Relaxed structures: monolayer SnS2 on Zn(0001)

The learned potential PET-MAD placed the sheet on the contact. DFT then relaxed the sheet and the contact's outer planes.

The sheet on a slab of the contact (S14Sn7Zn52), relaxed in r2SCAN+rVV10:
73
Lattice="-1.8276 9.4965 0 -7.3104 -6.331 0 0 0 27.0194" pbc="T T F"
Zn -7.17 -4.789 7.072
Zn -5.623 -2.597 7.072
Zn -1.406 -0.649 7.072
Zn -4.077 -0.406 7.072
Zn -6.748 -0.162 7.072
Zn -2.53 1.786 7.072
Zn -5.202 2.029 7.072
Zn -7.873 2.273 7.072
Zn -0.984 3.977 7.072
Zn -3.655 4.221 7.072
Zn -6.326 4.464 7.072
Zn -2.109 6.412 7.072
Zn -4.78 6.656 7.072
Zn -5.764 -4.139 9.394
Zn -4.218 -1.948 9.394
Zn -6.889 -1.704 9.394
Zn 0 0 9.394
Zn -2.671 0.244 9.394
Zn -5.342 0.487 9.394
Zn -8.013 0.731 9.394
Zn -1.125 2.435 9.394
Zn -3.796 2.679 9.394
Zn -6.467 2.922 9.394
Zn -2.249 4.87 9.394
Zn -4.92 5.114 9.394
Zn -3.374 7.305 9.394
Zn -7.17 -4.789 11.652
Zn -5.623 -2.597 11.652
Zn -1.406 -0.649 11.652
Zn -4.077 -0.406 11.652
Zn -6.748 -0.162 11.652
Zn -2.53 1.786 11.652
Zn -5.202 2.029 11.652
Zn -7.873 2.273 11.652
Zn -0.984 3.977 11.652
Zn -3.655 4.221 11.652
Zn -6.326 4.464 11.652
Zn -2.109 6.412 11.652
Zn -4.78 6.656 11.652
Zn -4.217 -1.948 13.935
Zn -5.77 -4.175 14.031
Zn -6.887 -1.703 13.96
Zn -2.668 0.242 13.962
Zn -5.368 0.511 14.026
Zn -1.121 2.417 13.957
Zn -3.811 2.685 13.956
Zn -2.234 4.88 13.954
Zn -4.921 5.113 13.963
Zn -3.338 7.317 14.026
Zn -0.021 0.003 14.492
Zn -8.003 0.709 14.485
Zn -6.45 2.939 14.493
S -6.04 -3.017 16.986
S -4.21 0.142 16.986
S -0.533 0.145 17.001
S -7.882 0.169 16.999
S -6.055 3.289 17.001
S -2.386 3.31 16.984
S -4.22 6.474 16.986
Sn -6.026 -0.909 18.5
Sn -2.394 -0.925 18.501
Sn -4.195 2.238 18.497
Sn -7.869 2.255 18.549
Sn -0.553 2.28 18.497
Sn -6.051 5.434 18.502
Sn -2.411 5.413 18.495
S -6.042 -5.119 19.972
S -4.215 -1.965 19.974
S -7.873 -1.943 19.953
S -6.03 1.195 19.972
S -2.366 1.192 19.954
S -4.23 4.352 19.953
S -2.397 7.524 19.971

The sheet on a slab of the contact (S14Sn7Zn65), relaxed in r2SCAN+rVV10:
86
Lattice="-1.8276 9.4965 0 -7.3104 -6.331 0 0 0 29.2738" pbc="T T F"
Zn -5.764 -4.139 7.118
Zn -4.218 -1.948 7.118
Zn -6.889 -1.704 7.118
Zn 0 0 7.118
Zn -2.671 0.244 7.118
Zn -5.342 0.487 7.118
Zn -8.013 0.731 7.118
Zn -1.125 2.435 7.118
Zn -3.796 2.679 7.118
Zn -6.467 2.922 7.118
Zn -2.249 4.87 7.118
Zn -4.92 5.114 7.118
Zn -3.374 7.305 7.118
Zn -7.17 -4.789 9.416
Zn -5.623 -2.597 9.416
Zn -1.406 -0.649 9.416
Zn -4.077 -0.406 9.416
Zn -6.748 -0.162 9.416
Zn -2.53 1.786 9.416
Zn -5.202 2.029 9.416
Zn -7.873 2.273 9.416
Zn -0.984 3.977 9.416
Zn -3.655 4.221 9.416
Zn -6.326 4.464 9.416
Zn -2.109 6.412 9.416
Zn -4.78 6.656 9.416
Zn -5.764 -4.139 11.642
Zn -4.218 -1.948 11.642
Zn -6.889 -1.704 11.642
Zn 0 0 11.642
Zn -2.671 0.244 11.642
Zn -5.342 0.487 11.642
Zn -8.013 0.731 11.642
Zn -1.125 2.435 11.642
Zn -3.796 2.679 11.642
Zn -6.467 2.922 11.642
Zn -2.249 4.87 11.642
Zn -4.92 5.114 11.642
Zn -3.374 7.305 11.642
Zn -7.17 -4.789 13.887
Zn -5.623 -2.597 13.887
Zn -1.406 -0.649 13.887
Zn -4.077 -0.406 13.887
Zn -6.748 -0.162 13.887
Zn -2.53 1.786 13.887
Zn -5.202 2.029 13.887
Zn -7.873 2.273 13.887
Zn -0.984 3.977 13.887
Zn -3.655 4.221 13.887
Zn -6.326 4.464 13.887
Zn -2.109 6.412 13.887
Zn -4.78 6.656 13.887
Zn -4.218 -1.95 16.173
Zn -6.896 -1.743 16.217
Zn -2.636 0.256 16.217
Zn -5.343 0.486 16.166
Zn -8.016 0.73 16.173
Zn -3.796 2.679 16.171
Zn -6.497 2.946 16.221
Zn -2.249 4.852 16.166
Zn -4.937 5.121 16.168
Zn -3.36 7.314 16.166
Zn -5.752 -4.125 16.681
Zn -1.147 2.439 16.677
Zn -1.823 9.476 16.68
S -5.368 -3.755 19.236
S -7.181 -0.564 19.229
S -3.533 -0.571 19.228
S -9.021 2.618 19.236
S -5.351 2.593 19.229
S -1.674 2.595 19.235
S -3.528 5.761 19.227
Sn -5.363 -1.612 20.738
Sn -7.168 1.542 20.738
Sn -3.533 1.527 20.736
Sn -5.338 4.69 20.733
Sn -1.694 4.729 20.732
Sn -3.55 7.865 20.732
Sn -7.182 -4.79 20.776
S -7.183 -2.669 22.206
S -3.544 -2.694 22.19
S -5.355 0.486 22.21
S -1.708 0.48 22.206
S -7.173 3.646 22.206
S -3.506 3.643 22.189
S -1.703 6.838 22.189
